Relaxed surfaces of YMoN2 (Pnma)

Miller indices refer to the conventional cell with roughly a = 5.7 Å, b = 3.2 Å, c = 10.6 Å. A slab's termination, or an adsorbate's site, needn't be the most stable one. Unless it was free, the lattice is the bulk crystal's, which may come from another functional.

A (013) slab (20 Mo, 40 N and 20 Y atoms), relaxed in r2SCAN:
80
Lattice="5.7047 0 0 0 14.2412 0 0 0 26.9922" pbc="T T F"
Mo 3.483 5.649 8.066
Mo 5.074 12.77 8.066
N 4.256 3.84 8.28
N 4.302 10.96 8.28
Y 5.296 1.704 8.389
Y 3.261 8.824 8.389
N 2.016 6.717 8.647
N 4.844 6.801 8.632
N 0.837 13.838 8.647
N 3.713 13.922 8.632
Y 0.507 4.911 9.233
Y 2.345 12.032 9.233
N 1.451 2.629 9.267
N 1.401 9.75 9.267
Mo 2.471 0.868 9.865
Mo 0.382 7.988 9.865
Mo 3.192 3.436 10.031
Mo 5.365 10.556 10.031
N 4.333 1.644 10.49
N 4.225 8.765 10.49
Y 3.31 6.533 10.781
Y 5.248 13.654 10.781
N 4.785 4.619 11.109
N 3.772 11.74 11.109
N 1.91 4.636 11.152
N 0.942 11.757 11.152
Y 0.442 2.772 11.606
Y 2.411 9.893 11.606
N 1.396 0.487 11.653
N 1.457 7.607 11.653
Mo 0.368 5.868 12.246
Mo 2.485 12.988 12.246
Mo 3.219 1.27 12.345
Mo 5.339 8.391 12.345
Y 3.303 4.344 13.046
N 4.236 6.636 12.96
Y 5.254 11.465 13.046
N 4.321 13.757 12.96
N 1.902 2.502 13.508
N 4.754 2.476 13.484
N 0.95 9.622 13.508
N 3.803 9.597 13.484
Y 0.45 0.633 13.947
Y 2.402 7.754 13.947
N 1.469 5.462 14.032
N 1.383 12.583 14.032
Mo 0.366 3.707 14.647
Mo 2.486 10.828 14.647
Mo 5.337 6.23 14.746
Mo 3.22 13.351 14.746
N 4.248 4.491 15.339
N 4.309 11.611 15.339
Y 3.294 2.206 15.386
Y 5.263 9.326 15.386
N 4.762 0.342 15.84
N 3.795 7.462 15.84
N 1.932 0.358 15.884
N 0.92 7.479 15.884
Y 2.395 5.565 16.211
Y 0.457 12.686 16.211
N 1.48 3.333 16.502
N 1.372 10.454 16.502
Mo 0.34 1.542 16.961
Mo 2.513 8.663 16.961
Mo 5.323 4.11 17.127
Mo 3.234 11.231 17.127
N 4.304 2.348 17.726
N 4.253 9.469 17.726
Y 3.359 0.067 17.759
Y 5.198 7.187 17.759
N 3.689 5.381 18.345
N 4.868 12.502 18.345
N 0.861 5.297 18.361
N 1.992 12.418 18.361
Y 2.443 3.274 18.603
Y 0.409 10.395 18.603
N 1.403 1.138 18.712
N 1.449 8.258 18.712
Mo 2.222 6.449 18.926
Mo 0.63 13.569 18.926

A (203) slab (20 Mo, 40 N and 20 Y atoms), relaxed in r2SCAN:
80
Lattice="3.1895 0 0 0 27.1648 0 0 0 26.3588" pbc="T T F"
N 2.392 3.21 8.036
Y 0.797 19.568 8.173
N 2.392 21.126 8.504
Mo 2.392 5.273 8.645
N 2.392 7.262 8.576
N 0.797 10.746 8.626
Y 2.392 12.625 8.575
N 2.392 24.732 8.707
Mo 2.392 9.262 8.818
N 0.797 14.321 8.847
N 0.797 0.802 9.048
Y 0.797 22.902 8.993
Mo 0.797 2.969 9.086
Mo 0.797 26.078 9.221
Y 2.392 16.071 9.276
N 2.392 18.566 9.661
N 0.797 4.995 9.893
Y 0.797 7.244 10.398
Mo 2.392 20.57 10.61
N 2.392 9.149 10.72
N 2.392 12.647 10.782
N 2.392 22.78 10.8
Y 2.392 0.931 10.937
N 0.797 16.247 10.923
Mo 2.392 24.893 10.9
Mo 0.797 14.057 11.048
Y 0.797 10.87 11.147
N 0.797 2.619 11.214
Mo 0.797 18.551 11.154
N 0.797 26.289 11.243
Y 2.392 4.367 11.655
N 0.797 20.488 12.018
N 2.392 6.695 12.111
Y 0.797 22.775 12.606
Mo 2.392 8.682 12.819
Y 2.392 16.31 12.787
N 2.392 10.941 12.937
Mo 2.392 13.059 12.86
N 0.797 14.476 13.114
N 2.392 0.903 13.245
N 0.797 18.032 13.181
N 2.392 24.512 13.178
N 0.797 4.438 13.421
Mo 0.797 2.321 13.499
Mo 0.797 6.697 13.54
Y 0.797 26.234 13.571
Y 2.392 19.77 13.752
N 0.797 8.685 14.248
N 2.392 22.057 14.341
Y 0.797 11.012 14.704
N 2.392 12.76 15.145
N 2.392 16.255 15.116
Y 2.392 4.509 15.212
Mo 2.392 23.993 15.205
Mo 2.392 1.322 15.311
Y 0.797 14.448 15.422
N 2.392 26.297 15.436
Mo 0.797 17.651 15.459
N 0.797 2.732 15.577
N 0.797 6.23 15.639
N 0.797 19.764 15.558
Mo 0.797 21.974 15.748
Y 2.392 8.136 15.961
N 2.392 10.385 16.466
N 0.797 23.978 16.697
Mo 2.392 16.466 17.138
Y 0.797 26.473 17.083
Mo 2.392 12.41 17.273
N 2.392 14.578 17.311
Y 2.392 19.642 17.365
N 2.392 1.058 17.512
Mo 0.797 6.117 17.541
N 2.392 4.633 17.733
Mo 0.797 10.107 17.714
N 0.797 17.812 17.652
Y 0.797 2.754 17.783
N 0.797 8.118 17.783
N 0.797 21.418 17.855
Y 2.392 22.976 18.186
N 0.797 12.17 18.323

A (210) slab (20 Mo, 40 N and 20 Y atoms), relaxed in r2SCAN:
80
Lattice="8.5577 0 0 0 10.5479 0 0 0 25.5915" pbc="T T F"
N 3.095 7.439 7.51
N 7.374 8.383 7.51
Y 0.818 6.884 7.661
Y 5.097 8.938 7.661
N 3.162 0.02 8.06
N 7.441 5.254 8.06
Mo 1.666 0.96 8.582
Mo 5.944 4.314 8.582
Mo 3.718 6.294 8.844
Mo 7.997 9.528 8.844
N 1.938 5.38 9.067
N 6.217 10.441 9.067
N 2.327 2.533 9.336
N 6.605 2.741 9.336
Y 4.539 1.477 9.38
Y 0.26 3.797 9.38
N 0.534 7.941 9.656
N 4.813 7.881 9.656
Y 6.979 6.842 9.832
Y 2.7 8.98 9.832
N 0.873 0.088 10.161
N 5.151 5.186 10.161
Mo 7.44 1.004 10.429
Mo 3.161 4.27 10.429
Mo 1.556 6.243 10.954
Mo 5.835 9.579 10.954
N 8.191 5.359 11.145
N 3.912 10.463 11.145
N 4.236 2.623 11.53
N 8.515 2.651 11.53
Y 2.083 1.542 11.578
Y 6.362 3.731 11.578
Y 4.59 6.812 11.926
N 2.416 7.93 11.897
N 6.695 7.892 11.897
Y 0.311 9.009 11.926
N 7.05 0.076 12.308
N 2.771 5.198 12.308
Mo 5.115 0.973 12.531
Mo 0.836 4.301 12.531
Mo 7.721 6.247 13.061
Mo 3.442 9.575 13.061
N 5.787 5.35 13.284
N 1.508 10.472 13.284
Y 8.247 1.538 13.666
N 6.141 2.618 13.694
N 1.862 2.656 13.694
Y 3.968 3.736 13.666
Y 2.196 6.816 14.014
Y 6.475 9.005 14.014
N 0.042 7.897 14.062
N 4.321 7.925 14.062
N 4.646 0.085 14.446
N 0.367 5.189 14.446
Mo 2.723 0.969 14.638
Mo 7.002 4.305 14.638
Mo 5.397 6.278 15.162
Mo 1.118 9.544 15.162
N 3.406 5.362 15.431
N 7.685 10.46 15.431
Y 5.857 1.568 15.76
Y 1.578 3.706 15.76
N 8.023 2.607 15.935
N 3.744 2.667 15.935
Y 8.298 6.751 16.212
Y 4.019 9.071 16.212
N 1.952 7.807 16.255
N 6.231 8.015 16.255
N 2.34 0.106 16.525
N 6.619 5.168 16.525
Mo 0.561 1.02 16.748
Mo 4.84 4.254 16.748
Mo 2.613 6.234 17.009
Mo 6.892 9.588 17.009
N 1.117 5.294 17.532
N 5.396 10.528 17.532
Y 3.46 1.61 17.93
Y 7.739 3.664 17.93
N 1.184 2.165 18.082
N 5.463 3.109 18.082

A (101) slab (12 Mo, 24 N and 12 Y atoms), relaxed in r2SCAN with the first 20 atoms held:
48
Lattice="3.1895 0 0 0 11.9917 0 0 0 30.2712" pbc="T T F"
Y 2.392 1.151 11.888
N 0.797 2.771 12.585
Y 0.797 7.568 12.668
Y 2.392 4.423 13.361
N 2.392 9.221 13.443
Y 0.797 10.841 14.141
N 2.392 0.721 14.188
N 2.392 6.583 14.26
Mo 0.797 2.036 14.744
N 0.797 4.12 15.098
Mo 2.392 8.377 15.382
Mo 0.797 6.329 15.665
N 2.392 10.585 15.948
Mo 2.392 0.678 16.303
N 0.797 8.122 16.786
N 0.797 1.993 16.859
Y 2.392 3.865 16.906
N 0.797 5.484 17.603
Y 0.797 10.282 17.686
Y 2.392 7.137 18.379
Y 0.797 5.119 7.789
N 2.392 6.578 8.351
Y 2.392 1.8 8.489
Y 0.797 8.197 9.146
N 2.392 10.031 9.128
N 2.392 3.934 9.169
Mo 0.797 11.226 9.777
N 0.797 1.438 9.958
Mo 2.392 5.708 10.391
Mo 0.797 3.629 10.643
N 2.392 7.856 10.901
Mo 2.392 9.932 11.339
N 0.797 5.407 11.767
N 0.797 11.31 11.838
N 2.392 11.885 18.49
Y 0.797 1.555 19.081
N 2.392 3.386 19.131
N 2.392 9.332 19.62
Mo 0.797 4.7 19.681
N 0.797 6.77 20.102
Mo 2.392 11.31 20.551
N 2.392 1.366 20.925
Mo 0.797 8.955 20.883
Mo 2.392 3.275 21.149
N 0.797 10.983 21.502
N 0.797 4.518 21.877
Y 2.392 6.322 21.857
N 0.797 8.063 22.381

A (112) slab (20 Mo, 40 N and 20 Y atoms), relaxed in r2SCAN:
80
Lattice="6.5358 0 0 3.1129 11.9272 0 0 0 27.7246" pbc="T T F"
N 3.538 0.902 7.859
N 1.191 4.264 8.13
N 7.634 9.633 8.63
Y 3.113 10.946 8.676
N 3.818 6.594 8.767
Y 5.676 8.381 8.845
Y 5.651 4.9 8.935
Mo 2.308 7.955 8.854
N 7.245 6.752 9.02
Mo 6.484 11.419 9
Y 1.667 2.295 9.087
Mo 4.699 1.895 9.202
N 3.7 3.53 9.163
Mo 2.247 5.262 9.265
N 3.572 9.126 9.914
N 4.752 11.853 10.031
N 8.141 11.906 10.192
N 6.141 2.842 10.31
Mo 7.397 6.601 11.101
N 6.018 8.401 11.13
Y 8.078 9.705 11.18
N 5.654 5.388 11.333
Y 4.054 7.117 11.348
Mo 3.223 0.49 11.397
N 2.451 5.243 11.392
Mo 4.884 10.175 11.414
Y 4.047 3.577 11.548
N 2.07 2.24 11.559
Y 6.578 0.951 11.687
Mo 7.24 4.025 11.705
N 8.52 7.77 12.45
N 3.154 10.584 12.581
N 6.493 10.687 12.678
N 4.556 1.563 12.829
Mo 5.824 5.28 13.537
N 4.476 7.093 13.65
Y 6.526 8.362 13.572
N 7.434 3.935 13.833
Y 2.485 5.815 13.794
Mo 4.757 11.073 13.848
Y 2.494 2.213 13.931
N 4.081 4.094 13.891
Mo 3.335 8.882 13.877
N 0.503 0.936 14.075
Mo 5.691 2.749 14.187
Y 8.102 11.593 14.152
N 6.959 6.465 14.896
N 8.135 9.269 15.046
N 4.938 9.372 15.143
N 2.995 0.259 15.274
Mo 4.275 4.004 16.02
Y 4.937 7.078 16.038
Y 7.468 4.451 16.177
N 2.909 5.788 16.165
N 2.529 2.786 16.332
Mo 8.292 7.538 16.328
Mo 3.208 9.781 16.311
Y 0.925 0.912 16.377
N 5.862 2.64 16.392
Y 6.55 10.251 16.544
Mo 4.118 1.428 16.624
N 8.61 11.555 16.594
N 5.374 5.187 17.415
N 6.487 8.049 17.533
N 3.34 8.103 17.694
N 4.521 10.83 17.811
Mo 2.732 2.767 18.459
Mo 6.816 6.133 18.523
N 1.28 4.498 18.561
Y 3.313 5.733 18.637
N 4.27 1.276 18.704
Mo 8.144 8.537 18.724
Y 5.864 3.128 18.79
Mo 2.671 0.073 18.871
Y 8.952 11.575 18.879
N 1.161 1.435 18.957
Y 4.98 9.01 19.048
N 6.994 10.322 19.095
N 3.788 3.764 19.595
N 7.977 7.126 19.866

A (213) slab (24 Mo, 48 N and 24 Y atoms), relaxed in r2SCAN:
96
Lattice="8.5577 0 0 -1.4254 12.3265 0 0 0 27.2693" pbc="T T F"
N 6.258 1.67 7.921
Y 3.296 9.466 8.391
N 5.296 10.483 8.658
Y 4.48 2.986 8.846
N 4.513 7.549 8.75
Mo 5.835 0.048 8.929
N 1.139 10.384 8.885
Mo 6.194 8.555 9.122
N 6.561 4.178 9.305
Y -0.903 11.327 9.288
N 7.454 6.983 9.407
N 3.922 0.735 9.46
Mo 7.271 2.038 9.505
N 2.472 3.978 9.465
Mo 5.783 5.97 9.503
Y 0.317 4.951 9.855
Y 0.768 8.452 10.113
N 1.974 6.522 10.477
N 7.093 0.218 10.55
Y 2.137 1.962 10.634
N 2.938 9.361 10.607
N 7.195 9.486 10.6
Mo 2.038 11.336 10.566
Mo 3.876 7.401 10.743
N -0.054 2.907 11.094
Mo 3.186 4.905 11.087
Mo 5.176 0.966 11.215
N 4.277 2.9 11.199
N 0.099 12.008 11.208
Y 5.072 10.361 11.259
N 5.137 5.798 11.387
Y 6.37 3.863 11.805
Y 6.955 7.403 11.976
N -0.377 5.425 12.226
N 3.243 11.535 12.326
Y 8.272 0.871 12.418
N 0.499 8.33 12.402
Mo -0.371 10.272 12.437
N 4.785 8.314 12.465
Mo 1.517 6.308 12.553
Mo 0.821 3.815 12.9
N 1.868 1.812 12.979
N 6.167 1.791 13.04
Y 2.673 9.237 13.009
Mo 1.322 12.186 12.955
N 6.277 10.913 13.142
N 2.753 4.704 13.169
Y 3.99 2.738 13.546
Y 4.567 6.288 13.723
N 5.805 4.322 14.101
N 0.856 10.439 14.127
N 2.391 7.235 14.23
N 6.69 7.214 14.29
Mo 5.81 9.166 14.314
Y 4.459 12.115 14.26
Mo 7.737 5.211 14.369
Mo 7.041 2.718 14.716
N 3.772 0.712 14.805
Mo -1.055 11.08 14.832
N 8.059 0.696 14.868
Y 0.285 8.155 14.851
N 3.889 9.818 14.943
N 0.377 3.601 15.043
Y 1.603 1.623 15.293
Y 2.187 5.163 15.464
N 3.42 3.228 15.882
Y 2.06 10.991 16.011
N 4.281 6.126 16.07
Mo 3.382 8.06 16.054
N 7.033 9.345 16.061
Mo 5.372 4.121 16.182
N 0.054 6.119 16.175
Mo 4.682 1.625 16.527
Y 6.421 7.064 16.636
N 1.464 8.808 16.719
Mo 5.094 10.016 16.703
N -0.063 11.866 16.67
N 4.194 11.991 16.662
N 6.583 2.504 16.793
Y 7.789 0.574 17.156
Y -0.317 4.075 17.414
Mo 2.775 3.056 17.766
N 6.086 5.048 17.804
Mo 1.287 6.988 17.765
N 4.636 8.291 17.809
N 1.104 2.043 17.863
N 1.997 4.848 17.964
Y -0.523 10.025 17.981
Mo 2.364 0.471 18.147
Mo 2.723 8.977 18.34
Y 4.077 6.039 18.423
N 5.994 10.968 18.384
N 4.045 1.477 18.519
N 1.836 10.87 18.611
Y 3.836 11.886 18.878
N 2.299 7.356 19.348

A (011) slab (16 Mo, 32 N and 16 Y atoms), relaxed in r2SCAN:
64
Lattice="5.7047 0 0 0 11.0196 0 0 0 26.8814" pbc="T T F"
Y 3.115 5.208 7.758
Y 5.442 10.718 7.758
N 1.628 0.986 8.106
N 1.224 6.496 8.106
Mo 3.144 2.158 8.635
Mo 5.413 7.668 8.635
N 4.675 3.69 8.8
N 3.883 9.199 8.8
N 1.912 3.744 8.857
N 0.941 9.254 8.857
Mo 0.34 5.175 9.376
Mo 2.512 10.685 9.376
N 4.365 0.762 9.577
N 4.193 6.272 9.577
Y 0.411 2.23 9.979
Y 2.441 7.74 9.979
Y 3.282 4.295 10.79
Y 5.275 9.805 10.79
N 1.43 0.158 11.113
N 1.423 5.668 11.113
Mo 3.237 1.188 11.409
Mo 5.32 6.698 11.409
N 4.766 2.748 11.908
N 1.912 2.765 11.916
N 0.941 8.275 11.916
N 3.791 8.258 11.908
Mo 0.355 4.343 12.396
Mo 2.497 9.853 12.396
N 4.234 5.368 12.697
N 4.323 10.878 12.697
Y 0.449 1.27 13.099
Y 2.403 6.779 13.099
Y 3.301 3.317 13.782
Y 5.256 8.827 13.782
N 1.471 4.728 14.184
N 1.382 10.238 14.184
Mo 3.208 0.243 14.485
Mo 5.349 5.753 14.485
N 1.913 1.838 14.974
N 4.764 1.821 14.965
N 0.939 7.348 14.974
N 3.793 7.331 14.965
Mo 0.385 3.399 15.472
Mo 2.468 8.908 15.472
N 4.282 4.428 15.769
N 4.275 9.938 15.769
Y 0.43 0.291 16.091
Y 2.423 5.801 16.091
Y 3.264 2.357 16.903
Y 5.293 7.866 16.903
N 1.512 3.825 17.304
N 1.34 9.334 17.304
Mo 5.365 4.921 17.505
Mo 3.192 10.431 17.505
N 4.764 0.843 18.024
N 3.793 6.353 18.024
N 1.822 0.897 18.081
N 1.03 6.407 18.081
Mo 0.292 2.429 18.246
Mo 2.56 7.938 18.246
N 4.481 3.6 18.775
N 4.077 9.11 18.775
Y 2.59 4.889 19.123
Y 0.263 10.398 19.123
